Relaxed structures: P-6m2 MoC(10-10) on P4/nmm TaMoN(001)

9 cells of MoC(10-10) on 8 of TaMoN(001), with [1-210] along [110]; the film is strained by +2.7% and −0.4% in the plane and −0.8% along its normal. The learned potential PET-MAD placed the film on the substrate, for up to three pairs of terminations. DFT then relaxed up to 6 Å on each side of the interface, with the rest of the substrate held and the rest of the film rigid, and the same atoms of each slab alone.

The interface (45 C, 77 Mo, 32 N and 32 Ta atoms), relaxed in r2SCAN+rVV10:
186
Lattice="6.1437 6.1437 0 -6.1437 6.1437 0 0 0 40.32" pbc="T T F"
N -0.003 1.529 6.933
N -3.075 4.601 6.933
N -0.003 4.601 6.933
N 3.069 4.601 6.933
N -3.075 7.673 6.933
N -0.003 7.673 6.933
N 3.069 7.673 6.933
N -0.003 10.745 6.933
Ta -1.538 3.066 7.296
Ta 1.534 3.066 7.296
Ta -4.61 6.137 7.296
Ta -1.538 6.137 7.296
Ta 1.534 6.137 7.296
Ta 4.606 6.137 7.296
Ta -1.538 9.209 7.296
Ta 1.534 9.209 7.296
Mo -0.005 1.532 9.127
Mo -3.076 4.604 9.127
Mo -0.005 4.604 9.127
Mo 3.067 4.604 9.127
Mo -3.076 7.676 9.127
Mo -0.004 7.676 9.127
Mo 3.067 7.676 9.127
Mo -0.005 10.748 9.127
Mo -1.542 3.068 10.613
Mo 1.53 3.068 10.613
Mo -4.614 6.14 10.613
Mo -1.542 6.14 10.613
Mo 1.53 6.14 10.613
Mo 4.602 6.14 10.613
Mo -1.542 9.212 10.613
Mo 1.53 9.212 10.613
Ta 0 1.536 12.449
Ta -3.072 4.608 12.449
Ta 0 4.608 12.449
Ta 3.072 4.608 12.449
Ta -3.072 7.68 12.449
Ta 0 7.68 12.449
Ta 3.072 7.68 12.449
Ta 0 10.752 12.449
N -1.536 3.072 12.787
N 1.536 3.072 12.787
N -4.608 6.144 12.787
N -1.536 6.144 12.787
N 1.536 6.144 12.787
N 4.608 6.144 12.787
N -1.536 9.216 12.787
N 1.536 9.216 12.787
N 0 1.536 14.703
N -3.072 4.608 14.703
N 0 4.608 14.703
N 3.072 4.608 14.703
N -3.072 7.68 14.703
N 0 7.68 14.703
N 3.072 7.68 14.703
N 0 10.752 14.703
Ta -1.536 3.072 15.041
Ta 1.536 3.072 15.041
Ta -4.608 6.144 15.041
Ta -1.536 6.144 15.041
Ta 1.536 6.144 15.041
Ta 4.608 6.144 15.041
Ta -1.536 9.216 15.041
Ta 1.536 9.216 15.041
Mo -0.004 1.545 16.883
Mo -3.072 4.616 16.884
Mo 0 4.617 16.866
Mo 3.071 4.624 16.881
Mo -3.072 7.69 16.899
Mo 0.004 7.688 16.883
Mo 3.072 7.689 16.89
Mo 0 10.761 16.867
Mo -1.506 3.117 18.377
Mo 1.513 3.116 18.398
Mo -4.631 6.143 18.403
Mo -1.512 6.142 18.404
Mo 1.512 6.136 18.378
Mo 4.631 6.137 18.38
Mo -1.515 9.259 18.398
Mo 1.508 9.26 18.379
Ta 0.066 1.58 20.421
N -1.55 3.092 20.402
Ta 3.073 4.567 20.444
Ta -3.076 4.699 20.396
N 1.551 6.192 20.405
N 4.593 6.193 20.406
Ta -3.068 7.7 20.367
Ta -0.065 7.729 20.416
N 1.549 9.237 20.404
N 1.516 3.128 20.487
N -4.625 6.163 20.504
N -1.519 6.163 20.503
Ta 3.072 7.707 20.508
N -1.515 9.274 20.492
Ta -0.01 4.661 20.777
Ta 0.003 10.806 20.795
C 3.064 7.789 22.643
C 0.969 1.655 22.691
C 3.055 3.75 22.682
C -0.949 3.783 22.726
C -3.073 5.709 22.699
C 0.929 5.66 22.749
C -0.989 7.783 22.691
C 0.929 9.929 22.728
C 5.206 5.651 22.751
Mo -1.014 1.654 23.386
Mo -3.082 3.724 23.383
Mo 3.063 5.734 23.387
Mo -3.081 7.795 23.38
Mo 0.995 7.799 23.384
Mo 1.015 3.704 23.482
Mo -1.027 5.747 23.48
Mo -5.13 5.753 23.461
Mo -1.04 9.843 23.463
C -0.019 0.635 25.092
C -2.054 2.683 25.066
C 2.047 2.67 25.107
C -4.101 4.719 25.089
C -0.01 4.727 25.13
C 4.081 4.737 25.093
C -2.067 6.785 25.103
C 2.035 6.771 25.067
C -0.001 8.817 25.09
Mo -0.016 2.676 25.919
Mo -2.062 4.723 25.919
Mo 2.041 4.733 25.921
Mo -4.102 6.779 25.922
Mo -0.005 6.779 25.92
Mo 4.084 6.777 25.908
Mo -2.062 8.819 25.924
Mo 2.039 8.822 25.907
Mo -0.01 10.872 25.927
C 1.015 1.657 27.588
C -1.033 3.705 27.588
C 3.063 3.705 27.588
C -3.081 5.753 27.588
C 1.015 5.753 27.588
C 5.111 5.753 27.588
C -1.033 7.801 27.588
C 3.063 7.801 27.588
C 1.015 9.849 27.588
Mo -1.035 1.658 28.42
Mo -3.083 3.706 28.42
Mo 1.013 3.706 28.42
Mo -5.131 5.754 28.42
Mo -1.035 5.754 28.42
Mo 3.061 5.754 28.42
Mo -3.083 7.802 28.42
Mo 1.013 7.802 28.42
Mo -1.035 9.85 28.42
C -0.013 0.635 30.089
C -2.06 2.683 30.089
C 2.035 2.683 30.089
C -4.108 4.731 30.089
C -0.012 4.731 30.089
C 4.083 4.731 30.089
C -2.06 6.779 30.089
C 2.035 6.779 30.089
C -0.013 8.827 30.089
Mo -0.013 2.684 30.923
Mo -2.061 4.732 30.923
Mo 2.035 4.732 30.923
Mo -4.109 6.78 30.923
Mo -0.013 6.78 30.923
Mo 4.083 6.78 30.923
Mo -2.061 8.828 30.923
Mo 2.035 8.828 30.923
Mo -0.013 10.876 30.923
C 1.009 1.658 32.663
C -1.039 3.706 32.663
C 3.057 3.706 32.663
C -3.086 5.754 32.663
C 1.009 5.754 32.663
C 5.105 5.754 32.663
C -1.039 7.802 32.663
C 3.057 7.802 32.663
C 1.009 9.85 32.663
Mo -1.038 1.659 33.327
Mo -3.086 3.707 33.327
Mo 1.01 3.707 33.327
Mo -5.134 5.755 33.327
Mo -1.038 5.755 33.327
Mo 3.058 5.755 33.327
Mo -3.086 7.803 33.327
Mo 1.01 7.803 33.327
Mo -1.038 9.851 33.327

The strained slab of P-6m2 MoC(10-10) alone (45 C and 45 Mo atoms), relaxed in r2SCAN+rVV10:
90
Lattice="6.1437 6.1437 0 -6.1437 6.1437 0 0 0 24" pbc="T T F"
C 1.02 2.037 6.749
C -1.028 4.085 6.749
C 3.068 4.085 6.749
C -3.076 6.133 6.749
C 1.02 6.133 6.749
C 5.115 6.133 6.749
C -1.028 8.181 6.749
C 3.068 8.181 6.749
C 1.02 10.229 6.749
Mo -1.031 2.041 7.305
Mo -3.079 4.089 7.305
Mo 1.017 4.089 7.305
Mo -5.127 6.137 7.305
Mo -1.031 6.137 7.305
Mo 3.065 6.137 7.305
Mo -3.079 8.184 7.305
Mo 1.017 8.185 7.305
Mo -1.031 10.232 7.305
C -0.004 1.013 9.009
C -2.051 3.061 9.009
C 2.045 3.061 9.009
C -4.099 5.109 9.009
C -0.004 5.109 9.009
C 4.092 5.109 9.009
C -2.051 7.157 9.009
C 2.045 7.157 9.009
C -0.003 9.204 9.009
Mo -0.003 3.06 9.814
Mo -2.051 5.108 9.814
Mo 2.045 5.108 9.814
Mo -4.099 7.156 9.814
Mo -0.003 7.156 9.814
Mo 4.093 7.156 9.814
Mo -2.051 9.204 9.814
Mo 2.045 9.204 9.814
Mo -0.003 11.252 9.814
C 1.022 2.036 11.482
C -1.026 4.084 11.482
C 3.07 4.084 11.482
C -3.074 6.132 11.482
C 1.022 6.132 11.482
C 5.118 6.132 11.482
C -1.026 8.18 11.482
C 3.07 8.18 11.482
C 1.022 10.228 11.482
Mo -1.028 2.037 12.314
Mo -3.076 4.085 12.314
Mo 1.019 4.085 12.314
Mo -5.124 6.133 12.314
Mo -1.028 6.133 12.314
Mo 3.067 6.133 12.314
Mo -3.076 8.181 12.314
Mo 1.019 8.181 12.314
Mo -1.029 10.229 12.314
C -0.006 1.014 13.984
C -2.054 3.062 13.984
C 2.042 3.062 13.984
C -4.101 5.11 13.984
C -0.006 5.11 13.984
C 4.09 5.11 13.984
C -2.054 7.158 13.984
C 2.042 7.158 13.984
C -0.006 9.206 13.984
Mo -0.006 3.063 14.817
Mo -2.054 5.111 14.817
Mo 2.042 5.111 14.817
Mo -4.102 7.159 14.817
Mo -0.006 7.159 14.817
Mo 4.09 7.159 14.817
Mo -2.054 9.207 14.817
Mo 2.042 9.207 14.817
Mo -0.006 11.255 14.817
C 1.016 2.037 16.558
C -1.032 4.085 16.558
C 3.064 4.085 16.558
C -3.08 6.133 16.558
C 1.016 6.133 16.558
C 5.112 6.133 16.558
C -1.032 8.181 16.558
C 3.064 8.181 16.558
C 1.016 10.229 16.558
Mo -1.031 2.038 17.222
Mo -3.079 4.086 17.222
Mo 1.017 4.086 17.222
Mo -5.127 6.134 17.222
Mo -1.031 6.134 17.222
Mo 3.064 6.134 17.222
Mo -3.079 8.182 17.222
Mo 1.016 8.182 17.222
Mo -1.031 10.23 17.222
